Relaxed structures: P63/mmc MoS2(0001) on Pa-3 SrN2O6(111)

12 cells of MoS2(0001) on 1 of SrN2O6(111), with [1-100] along [10-1]; the film is strained by −1.2% and −1.2% in the plane and +1.2% along its normal. The learned potential PET-MAD placed the film on the substrate, for up to three pairs of terminations. DFT then relaxed up to 6 Å on each side of the interface, with the rest of the substrate held and the rest of the film rigid, and the same atoms of each slab alone.

The strained slab of P63/mmc MoS2(0001) alone (48 Mo and 96 S atoms), relaxed in r2SCAN+rVV10:
144
Lattice="10.8668 0 0 -5.4334 9.411 0 0 0 35.84" pbc="T T F"
S 0.048 0.023 7.035
S 5.479 0.024 7.035
S 2.763 1.592 7.035
S 8.197 1.592 7.035
S 0.047 3.16 7.035
S 5.481 3.16 7.035
S -2.67 4.728 7.036
S 2.763 4.73 7.035
S 0.047 6.298 7.035
S 5.479 6.297 7.035
S -2.669 7.866 7.035
S 2.764 7.865 7.035
Mo 3.668 0.022 8.6
Mo 9.102 0.022 8.6
Mo 0.951 1.59 8.6
Mo 6.385 1.591 8.6
Mo -1.765 3.159 8.6
Mo 3.668 3.159 8.6
Mo 0.951 4.728 8.6
Mo 6.385 4.727 8.6
Mo -1.766 6.296 8.6
Mo 3.668 6.296 8.6
Mo -4.482 7.864 8.6
Mo 0.951 7.864 8.6
S 0.047 0.023 10.165
S 5.48 0.023 10.165
S 2.764 1.592 10.165
S 8.197 1.591 10.165
S 0.047 3.16 10.164
S 5.48 3.16 10.164
S -2.67 4.728 10.164
S 2.764 4.729 10.165
S 0.047 6.297 10.164
S 5.48 6.296 10.164
S -2.67 7.865 10.165
S 2.763 7.866 10.165
S 3.671 0.024 13.216
S 9.104 0.024 13.216
S 0.954 1.593 13.216
S 6.388 1.593 13.216
S -1.762 3.161 13.216
S 3.671 3.161 13.216
S 0.954 4.729 13.216
S 6.388 4.729 13.216
S -1.762 6.298 13.216
S 3.671 6.298 13.216
S -4.479 7.867 13.216
S 0.954 7.867 13.216
Mo 0.048 0.023 14.782
Mo 5.482 0.023 14.782
Mo 2.765 1.592 14.782
Mo 8.198 1.592 14.782
Mo 0.048 3.16 14.782
Mo 5.482 3.16 14.782
Mo -2.668 4.729 14.782
Mo 2.765 4.729 14.782
Mo 0.048 6.297 14.782
Mo 5.482 6.297 14.782
Mo -2.668 7.865 14.782
Mo 2.765 7.865 14.782
S 3.671 0.023 16.347
S 9.105 0.023 16.347
S 0.955 1.592 16.347
S 6.388 1.592 16.347
S -1.762 3.16 16.347
S 3.671 3.16 16.347
S 0.955 4.729 16.347
S 6.388 4.729 16.347
S -1.762 6.297 16.347
S 3.671 6.297 16.347
S -4.479 7.865 16.347
S 0.955 7.865 16.347
S 0.048 0.022 19.49
S 5.481 0.022 19.49
S 2.764 1.591 19.49
S 8.198 1.591 19.49
S 0.048 3.159 19.49
S 5.481 3.159 19.49
S -2.669 4.728 19.49
S 2.764 4.728 19.49
S 0.048 6.296 19.49
S 5.481 6.296 19.49
S -2.669 7.865 19.49
S 2.764 7.865 19.49
Mo 3.67 0.024 21.055
Mo 9.103 0.024 21.055
Mo 0.953 1.592 21.055
Mo 6.386 1.592 21.055
Mo -1.764 3.161 21.055
Mo 3.67 3.161 21.055
Mo 0.953 4.729 21.055
Mo 6.386 4.729 21.055
Mo -1.764 6.298 21.055
Mo 3.67 6.298 21.055
Mo -4.481 7.866 21.055
Mo 0.953 7.866 21.055
S 0.047 0.024 22.622
S 5.481 0.024 22.622
S 2.764 1.592 22.622
S 8.197 1.592 22.622
S 0.047 3.161 22.622
S 5.481 3.161 22.622
S -2.669 4.729 22.622
S 2.764 4.729 22.622
S 0.047 6.298 22.622
S 5.481 6.298 22.622
S -2.669 7.866 22.622
S 2.764 7.866 22.622
S 3.67 0.023 25.675
S 9.103 0.023 25.675
S 0.953 1.591 25.675
S 6.386 1.591 25.675
S -1.764 3.16 25.675
S 3.67 3.16 25.675
S 0.953 4.728 25.675
S 6.386 4.728 25.675
S -1.764 6.297 25.675
S 3.67 6.297 25.675
S -4.481 7.865 25.675
S 0.953 7.865 25.675
Mo 0.045 0.022 27.24
Mo 5.478 0.022 27.24
Mo 2.762 1.591 27.24
Mo 8.195 1.591 27.24
Mo 0.045 3.159 27.24
Mo 5.479 3.159 27.24
Mo -2.672 4.728 27.24
Mo 2.762 4.728 27.24
Mo 0.045 6.296 27.24
Mo 5.479 6.296 27.24
Mo -2.672 7.865 27.24
Mo 2.762 7.865 27.24
S 3.669 0.023 28.805
S 9.102 0.023 28.805
S 0.952 1.591 28.805
S 6.386 1.591 28.805
S -1.764 3.16 28.805
S 3.669 3.16 28.805
S 0.952 4.728 28.805
S 6.386 4.728 28.805
S -1.764 6.297 28.805
S 3.669 6.297 28.805
S -4.481 7.865 28.805
S 0.952 7.865 28.805
